Relaxed structures from a DFT study of an adatom of K on free-standing monolayer 1T-PtS2

They can include metastable forms and reference structures, such as a clean host or a free molecule. Learned potentials proposed many of the starting structures, and made any amorphous part.

A slab (KPt25S50, net moment 1 μB), relaxed in HSE06:
76
Lattice="17.6268 0 0 -8.8134 15.2653 0 0 0 18" pbc="T T F"
S 7.076 4.085 6.542
S 10.549 4.087 6.54
S 8.814 7.097 6.543
S 1.77 1.022 6.57
S 5.287 1.009 6.561
S 8.814 1.015 6.559
S 12.34 1.009 6.561
S 15.858 1.022 6.57
S 0 4.073 6.574
S 3.519 4.076 6.559
S 14.11 4.075 6.561
S -1.756 7.126 6.572
S 1.757 7.127 6.572
S 5.286 7.125 6.558
S 12.342 7.125 6.558
S -3.52 10.181 6.572
S 0 10.177 6.576
S 3.52 10.181 6.571
S 7.044 10.18 6.558
S 10.583 10.182 6.56
S -5.286 13.229 6.573
S -1.763 13.224 6.572
S 1.764 13.224 6.572
S 5.286 13.229 6.573
S 8.814 13.222 6.57
Pt 0 0 7.782
Pt 3.539 0.011 7.798
Pt 7.052 0.001 7.788
Pt 10.575 0.001 7.788
Pt 14.088 0.011 7.797
Pt 1.781 3.06 7.797
Pt 5.283 3.05 7.781
Pt 8.814 3.055 7.778
Pt 12.345 3.05 7.782
Pt 15.848 3.059 7.798
Pt -3.526 6.107 7.788
Pt 0 6.107 7.8
Pt 3.527 6.107 7.787
Pt 7.053 6.105 7.778
Pt 10.575 6.105 7.778
Pt -5.288 9.158 7.788
Pt -1.762 9.159 7.799
Pt 1.763 9.159 7.799
Pt 5.288 9.158 7.787
Pt 8.814 9.166 7.781
Pt -3.524 12.212 7.8
Pt 0 12.212 7.799
Pt 3.525 12.212 7.8
Pt 7.054 12.194 7.797
Pt 10.574 12.195 7.797
S -0.001 2.032 9.019
S 3.512 2.027 9.04
S 7.053 2.039 9.003
S 10.574 2.039 9.003
S 14.119 2.025 9.042
S -1.769 5.092 9.022
S 1.77 5.092 9.022
S 5.292 5.088 9.002
S 8.814 5.089 9
S 12.335 5.088 9.002
S -3.529 8.139 9.016
S 0 8.141 9.025
S 3.53 8.139 9.016
S 7.054 8.139 9.002
S 10.574 8.138 9.002
S -5.288 11.188 9.022
S -1.763 11.195 9.025
S 1.763 11.195 9.025
S 5.289 11.187 9.021
S 8.814 11.21 9.039
S -7.054 14.25 9.019
S -3.519 14.251 9.022
S 0 14.253 9.016
S 3.52 14.252 9.022
S 7.053 14.25 9.019
K 17.62 0.004 11.46

A slab (KPt25S50, net moment 1 μB), relaxed in HSE06:
76
Lattice="17.6268 0 0 -8.8134 15.2653 0 0 0 18" pbc="T T F"
S 15.7 1.113 6.546
S 12.316 1.025 6.649
S 14.084 4.088 6.649
S 1.795 0.987 6.705
S 5.283 1.016 6.685
S 8.809 1.026 6.66
S 0.001 4.068 6.659
S 3.523 4.061 6.68
S 7.039 4.072 6.674
S 10.56 4.08 6.658
S -1.766 7.125 6.665
S 1.766 7.121 6.662
S 5.288 7.125 6.67
S 8.807 7.134 6.674
S 12.33 7.124 6.66
S -3.523 10.178 6.685
S 0.003 10.176 6.668
S 3.53 10.176 6.662
S 7.058 10.184 6.68
S 10.576 10.183 6.685
S -5.274 13.222 6.716
S -1.762 13.228 6.685
S 1.76 13.233 6.665
S 5.291 13.232 6.659
S 8.856 13.218 6.705
Pt 0.001 0 7.872
Pt 7.059 -0.001 7.903
Pt 10.567 0.003 7.888
Pt 14.074 0.019 7.864
Pt 1.764 3.048 7.897
Pt 5.287 3.053 7.908
Pt 8.807 3.057 7.891
Pt 12.323 3.063 7.873
Pt 15.835 3.068 7.864
Pt -0.001 6.104 7.885
Pt 3.525 6.105 7.894
Pt 7.047 6.109 7.897
Pt 10.57 6.11 7.891
Pt 14.095 6.113 7.888
Pt -5.282 9.154 7.903
Pt -1.757 9.156 7.898
Pt 1.767 9.157 7.888
Pt 5.289 9.161 7.894
Pt 8.814 9.161 7.908
Pt -7.029 12.196 7.941
Pt -3.511 12.204 7.925
Pt 0.006 12.209 7.898
Pt 3.527 12.214 7.885
Pt 7.057 12.214 7.897
Pt -5.263 15.255 7.941
S -0.037 2.042 9.072
S 3.523 2.039 9.139
S 7.055 2.036 9.125
S 10.57 2.04 9.108
S 14.084 2.046 9.089
S -1.764 5.099 9.116
S 1.758 5.092 9.115
S 5.286 5.093 9.126
S 8.809 5.091 9.121
S 12.332 5.092 9.108
S -3.518 8.141 9.126
S 0.007 8.137 9.114
S 3.527 8.141 9.114
S 7.046 8.142 9.126
S 10.579 8.138 9.125
S -1.742 11.183 9.134
S 1.771 11.191 9.114
S 5.283 11.198 9.115
S 8.809 11.196 9.139
S 0.004 14.242 9.126
S 3.516 14.244 9.117
S 7.027 14.277 9.072
S -5.262 11.168 9.154
S -3.489 14.239 9.154
S -6.865 14.141 9.271
K -8.768 15.24 11.454

A slab (KPt25S50, charge -1, net moment 2 μB), relaxed in HSE06:
76
Lattice="17.6268 0 0 -8.8134 15.2653 0 0 0 18" pbc="T T F"
S 15.707 1.109 6.607
S 10.42 4.161 6.61
S 1.801 0.987 6.747
S 5.284 1.019 6.727
S 8.814 1.028 6.705
S 12.341 1.023 6.724
S 0.005 4.078 6.699
S 3.531 4.077 6.712
S 7.024 4.082 6.708
S 14.099 4.067 6.724
S -1.761 7.122 6.72
S 1.763 7.126 6.718
S 5.278 7.13 6.714
S 8.791 7.143 6.708
S 12.33 7.118 6.705
S -3.517 10.174 6.728
S 0.006 10.174 6.722
S 3.524 10.176 6.718
S 7.049 10.169 6.713
S 10.573 10.181 6.728
S -1.755 13.224 6.727
S 1.765 13.229 6.719
S 5.284 13.222 6.699
S 8.86 13.213 6.747
S -5.269 13.219 6.755
Pt 7.062 0.001 7.943
Pt 10.573 0.011 7.938
Pt 14.089 0.012 7.926
Pt 1.775 3.048 7.934
Pt 8.796 3.067 7.92
Pt 12.324 3.062 7.922
Pt 15.848 3.058 7.927
Pt -0.002 6.102 7.941
Pt 3.523 6.107 7.943
Pt 7.041 6.113 7.936
Pt 10.556 6.115 7.921
Pt 14.091 6.104 7.938
Pt -5.283 9.15 7.944
Pt -1.757 9.153 7.949
Pt 1.765 9.158 7.947
Pt 5.286 9.162 7.943
Pt 0.008 12.211 7.949
Pt 3.528 12.216 7.941
Pt 7.062 12.204 7.934
Pt -8.807 15.262 7.914
Pt 5.282 3.054 7.951
Pt 8.81 9.165 7.952
Pt -7.024 12.193 7.984
Pt -3.508 12.202 7.967
Pt -5.258 15.252 7.983
S -0.012 2.039 9.117
S 10.555 2.06 9.13
S 8.802 5.095 9.15
S 12.307 5.095 9.131
S 7.041 14.257 9.116
S 3.522 2.029 9.188
S 7.05 2.029 9.173
S 14.235 1.958 9.241
S -1.765 5.094 9.169
S 1.761 5.084 9.162
S 5.284 5.091 9.169
S -3.523 8.143 9.173
S 0.004 8.137 9.173
S 3.525 8.142 9.172
S 7.047 8.145 9.169
S 10.582 8.146 9.174
S -5.258 11.166 9.196
S -1.744 11.184 9.183
S 1.769 11.194 9.173
S 5.291 11.198 9.163
S 8.817 11.204 9.19
S -3.485 14.236 9.195
S 0 14.245 9.173
S 3.519 14.248 9.169
S -6.851 14.133 9.321
K 17.612 -0.001 11.393

A slab (KPt25S50, charge +1), relaxed in rev-vdW-DF2:
76
Lattice="17.756 0 0 -8.878 15.3771 0 0 0 18" pbc="T T F"
S 1.775 1.024 6.48
S 5.316 1.017 6.478
S 8.878 1.02 6.466
S 12.439 1.017 6.477
S 15.982 1.024 6.48
S 0 4.099 6.482
S 3.54 4.095 6.477
S 7.097 4.097 6.462
S 10.659 4.097 6.462
S 14.217 4.095 6.477
S -1.772 7.176 6.476
S 1.772 7.176 6.476
S 5.322 7.179 6.466
S 8.878 7.183 6.462
S 12.434 7.179 6.466
S -3.55 10.255 6.476
S 0 10.252 6.478
S 3.549 10.254 6.476
S 7.101 10.264 6.477
S 10.655 10.265 6.478
S -5.328 13.327 6.483
S -1.777 13.324 6.476
S 1.777 13.324 6.476
S 5.328 13.327 6.482
S 8.878 13.327 6.481
Pt 0 0 7.722
Pt 3.558 0.003 7.73
Pt 7.104 0 7.716
Pt 10.652 0 7.716
Pt 14.198 0.003 7.729
Pt 1.782 3.079 7.729
Pt 5.329 3.077 7.714
Pt 8.878 3.076 7.705
Pt 12.427 3.077 7.714
Pt 15.974 3.079 7.729
Pt -3.552 6.152 7.716
Pt 0 6.153 7.724
Pt 3.552 6.152 7.716
Pt 7.103 6.151 7.705
Pt 10.653 6.151 7.705
Pt -5.326 9.225 7.716
Pt -1.775 9.226 7.721
Pt 1.775 9.226 7.721
Pt 5.326 9.225 7.716
Pt 8.878 9.223 7.715
Pt -3.55 12.301 7.725
Pt 0 12.301 7.721
Pt 3.549 12.301 7.724
Pt 7.102 12.294 7.729
Pt 10.654 12.294 7.731
S 8.878 5.126 8.949
S 0 2.051 8.976
S 3.558 2.054 8.974
S 7.106 2.055 8.956
S 10.65 2.055 8.956
S 14.199 2.053 8.973
S -1.78 5.129 8.97
S 1.78 5.13 8.97
S 5.333 5.127 8.956
S 12.423 5.126 8.956
S -3.555 8.198 8.961
S 0 8.201 8.967
S 3.555 8.199 8.96
S 7.104 8.195 8.956
S 10.651 8.195 8.956
S -5.325 11.271 8.971
S -1.775 11.276 8.967
S 1.775 11.276 8.967
S 5.325 11.271 8.97
S 8.878 11.269 8.974
S -7.101 14.352 8.977
S -3.546 14.354 8.971
S 0 14.357 8.961
S 3.546 14.354 8.97
S 7.101 14.351 8.975
K 8.844 15.37 11.538

A slab (KPt25S50, net moment 1 μB), relaxed in rev-vdW-DF2:
76
Lattice="17.756 0 0 -8.878 15.3771 0 0 0 18" pbc="T T F"
S 8.88 1.019 6.547
S 7.119 4.108 6.534
S 10.641 4.108 6.535
S 5.323 7.178 6.545
S 8.879 7.159 6.534
S 12.435 7.178 6.546
S 1.779 1.026 6.573
S 5.33 1.018 6.551
S 12.429 1.018 6.553
S 15.978 1.027 6.573
S 0.001 4.102 6.574
S 3.547 4.104 6.551
S 14.211 4.105 6.552
S -1.768 7.177 6.566
S 1.769 7.177 6.565
S -3.545 10.256 6.566
S 0.001 10.251 6.569
S 3.547 10.256 6.565
S 7.098 10.254 6.552
S 10.661 10.253 6.553
S -5.324 13.325 6.574
S -1.777 13.319 6.566
S 1.778 13.32 6.566
S 5.326 13.325 6.575
S 8.879 13.321 6.572
Pt 0.001 0 7.808
Pt 3.569 0.01 7.814
Pt 7.104 0 7.801
Pt 10.654 0 7.801
Pt 14.19 0.01 7.816
Pt 1.794 3.083 7.814
Pt 5.325 3.073 7.793
Pt 8.879 3.075 7.786
Pt 12.434 3.073 7.795
Pt 15.965 3.083 7.816
Pt -3.551 6.151 7.801
Pt 0.001 6.152 7.817
Pt 3.553 6.151 7.8
Pt 7.103 6.15 7.785
Pt 10.655 6.15 7.786
Pt -5.326 9.225 7.801
Pt -1.774 9.226 7.813
Pt 1.776 9.226 7.812
Pt 5.328 9.225 7.8
Pt 8.879 9.229 7.794
Pt -3.549 12.3 7.817
Pt 0.001 12.301 7.813
Pt 3.55 12.301 7.817
Pt 7.105 12.282 7.815
Pt 10.654 12.282 7.816
S 7.107 2.054 9.034
S 10.651 2.054 9.034
S 5.333 5.126 9.033
S 8.878 5.125 9.026
S 12.424 5.126 9.034
S 3.557 8.198 9.048
S 7.105 8.195 9.033
S 10.653 8.195 9.034
S 0.001 14.357 9.049
S 3.548 2.047 9.069
S 14.21 2.047 9.071
S 0.002 2.054 9.06
S -1.781 5.133 9.062
S 1.784 5.133 9.06
S -3.554 8.198 9.05
S 0.001 8.202 9.06
S -5.323 11.266 9.062
S -1.773 11.275 9.06
S 1.775 11.275 9.06
S 5.325 11.266 9.061
S 8.879 11.281 9.071
S 7.103 14.35 9.058
S -7.099 14.351 9.058
S -3.541 14.354 9.061
S 3.542 14.354 9.061
K 0.002 -0.001 11.466

A slab (KPt25S50, charge -1), relaxed in rev-vdW-DF2:
76
Lattice="17.756 0 0 -8.878 15.3771 0 0 0 18" pbc="T T F"
S 15.616 1.236 6.551
S 8.868 1.048 6.831
S 12.38 1.047 6.786
S 0.007 4.096 6.811
S 10.613 4.124 6.83
S 14.161 4.133 6.786
S -1.785 7.181 6.84
S 1.787 7.17 6.837
S 12.404 7.173 6.832
S 0.006 10.248 6.847
S 3.562 10.245 6.837
S 1.767 13.332 6.839
S 5.335 13.323 6.811
S 1.819 0.949 6.938
S 5.313 1.02 6.894
S 3.557 4.083 6.877
S 7.078 4.104 6.877
S 5.329 7.175 6.863
S 8.863 7.196 6.877
S -3.547 10.253 6.893
S 7.12 10.255 6.877
S 10.651 10.266 6.894
S -1.775 13.323 6.893
S 8.965 13.328 6.938
S -5.296 13.309 6.956
Pt 14.16 0.033 8.003
Pt 12.4 3.092 8.041
Pt 15.93 3.097 8.003
Pt 10.634 0.006 8.078
Pt 17.748 0.005 8.052
Pt 1.771 3.058 8.093
Pt 5.321 3.07 8.137
Pt 8.864 3.083 8.099
Pt -0.002 6.142 8.068
Pt 3.549 6.146 8.101
Pt 7.095 6.155 8.119
Pt 10.64 6.16 8.099
Pt 14.19 6.165 8.078
Pt -5.314 9.212 8.123
Pt -1.763 9.217 8.106
Pt 1.784 9.221 8.086
Pt 5.33 9.231 8.101
Pt 8.88 9.234 8.138
Pt 0.014 12.295 8.106
Pt 3.558 12.307 8.068
Pt 7.115 12.314 8.092
Pt -1.757 15.373 8.123
Pt -7.056 12.278 8.206
Pt -3.522 12.285 8.17
Pt -5.283 15.349 8.206
S -0.076 2.046 9.22
S 7.068 14.42 9.22
S 10.65 2.054 9.313
S 14.178 2.066 9.252
S -1.775 5.124 9.316
S 1.76 5.125 9.327
S 12.424 5.127 9.313
S 0.015 8.185 9.33
S 3.551 8.201 9.339
S 1.797 11.272 9.329
S 5.319 11.291 9.327
S 3.553 14.352 9.316
S 7.112 2.045 9.365
S 3.535 2.054 9.387
S 5.318 5.133 9.368
S 8.872 5.129 9.36
S -3.531 8.204 9.368
S 7.092 8.205 9.368
S 10.663 8.196 9.365
S -5.277 11.233 9.425
S -1.731 11.251 9.378
S 8.867 11.289 9.388
S -3.489 14.331 9.425
S 0.008 14.333 9.367
S -6.669 14.102 9.689
K -8.777 15.32 11.449
